Relaxed surfaces of MgAs2I2 (R-3m)

Miller indices refer to the conventional cell with roughly a = 3.9 Å, c = 35.1 Å. A slab's termination, or an adsorbate's site, needn't be the most stable one. Unless it was free, the lattice is the bulk crystal's, which may come from another functional.

A (0001) slab (2 As, 2 I and 1 Mg atoms), relaxed in r2SCAN+rVV10 with the first atom held:
5
Lattice="3.8766 0 0 -1.9383 3.3573 0 0 0 22.5125" pbc="T T F"
I 1.938 1.119 10.687
I 0 0 7.16
Mg 0 2.238 8.924
As 0 2.238 14.053
As 1.938 1.119 15.352

A (1 0 -1 10) slab (24 As, 24 I and 12 Mg atoms), relaxed in r2SCAN+rVV10 with the first 24 atoms held:
60
Lattice="7.7533 0 0 0 16.0881 0 0 0 28.8916" pbc="T T F"
As 1.938 10.068 11.984
As 5.815 10.068 11.984
As 0 8.356 12.084
As 3.877 8.356 12.084
I 0 4.381 12.817
I 3.877 4.381 12.817
Mg 1.938 2.335 13.24
Mg 5.815 2.335 13.24
I 0 0.29 13.663
I 3.877 0.29 13.663
As 0 12.403 14.396
As 3.877 12.403 14.396
As 1.938 10.691 14.496
As 5.815 10.691 14.496
I 1.938 6.716 15.229
I 5.815 6.716 15.229
Mg 0 4.671 15.652
Mg 3.877 4.671 15.652
I 1.938 2.625 16.075
I 5.815 2.625 16.075
As 1.938 14.738 16.808
As 5.815 14.738 16.808
As 0 13.026 16.908
As 3.877 13.026 16.908
I 0 11.499 7.516
I 3.877 15.336 7.718
I 0 15.435 7.812
As 1.132 5.328 7.861
As 6.627 5.326 7.86
I 3.877 11.341 8.234
Mg 1.931 13.31 8.29
Mg 5.822 13.31 8.29
As 3.878 7.84 9.621
As 7.752 8.042 9.687
As 1.797 6.335 10.019
As 5.957 6.333 10.018
I 1.947 1.851 10.33
I 5.806 1.851 10.33
Mg 0 15.895 10.727
Mg 3.877 15.875 10.716
I 1.929 13.806 11.097
I 5.824 13.806 11.097
I 3.886 9.288 17.794
I 7.744 9.288 17.795
Mg 1.938 7.219 18.176
Mg 5.815 7.199 18.165
I 0.009 5.155 18.562
I 3.868 5.155 18.562
As 4.018 0.671 18.873
As 7.611 0.673 18.874
As 5.816 15.052 19.205
As 1.937 15.254 19.271
Mg 3.884 9.784 20.602
Mg 7.746 9.784 20.602
I 1.938 11.753 20.658
As 4.683 1.678 21.031
As 6.941 1.68 21.031
I 5.815 7.659 21.08
I 1.938 7.758 21.174
I 5.815 11.595 21.376

A (0 1 -1 11) slab (12 As, 12 I and 6 Mg atoms), relaxed in r2SCAN+rVV10:
30
Lattice="3.8766 0 0 1.9383 16.8857 0 0 0 29.9137" pbc="T T F"
I 3.877 8.03 6.812
Mg 1.938 7.502 8.683
I 1.938 4.65 9.01
As 1.938 14.158 9.025
As 3.877 15.052 10.348
I 3.877 7.878 10.81
Mg 3.877 4.921 11.117
As 3.877 12.69 11.121
I 3.877 1.959 11.542
As 1.938 12.963 12.787
I 1.938 5.165 13.199
As 1.938 10.545 13.18
Mg 1.938 2.247 13.639
I 3.877 16.248 14.18
As 3.877 10.645 14.835
As 3.877 8.195 15.079
I 3.877 2.592 15.733
Mg 1.938 16.592 16.274
As 1.938 8.295 16.734
I 1.938 13.675 16.715
As 1.938 5.876 17.127
I 3.877 16.881 18.372
As 3.877 6.15 18.792
Mg 3.877 13.919 18.797
I 3.877 10.962 19.104
As 3.877 3.788 19.566
As 1.938 4.682 20.888
I 1.938 14.19 20.904
Mg 1.938 11.337 21.231
I 3.877 10.81 23.102

A (01-15) slab (12 As, 12 I and 6 Mg atoms), relaxed in r2SCAN+rVV10:
30
Lattice="3.8766 0 0 1.9383 12.8414 0 0 0 32.9804" pbc="T T F"
I 3.877 9.164 6.204
Mg 1.938 9.511 8.117
As 1.938 2.015 9.061
I 1.938 7.107 9.661
I 3.877 10.798 9.861
As 3.877 3.242 10.061
Mg 3.877 8.317 11.431
As 3.877 1.309 11.64
I 3.877 5.834 13.04
As 1.938 2.195 13.068
I 1.938 9.442 13.221
As 1.938 0.119 14.386
Mg 1.938 6.96 14.814
As 3.877 0.895 15.857
I 1.938 4.45 16.382
I 3.877 8.067 16.598
As 1.938 11.622 17.123
Mg 3.877 5.557 18.167
As 3.877 12.398 18.594
I 3.877 3.075 19.76
I 1.938 6.683 19.94
As 3.877 10.322 19.912
As 1.938 11.208 21.34
Mg 1.938 4.2 21.549
As 1.938 9.275 22.92
I 1.938 1.719 23.12
I 3.877 5.41 23.32
As 3.877 10.502 23.92
Mg 3.877 3.006 24.863
I 1.938 3.353 26.776
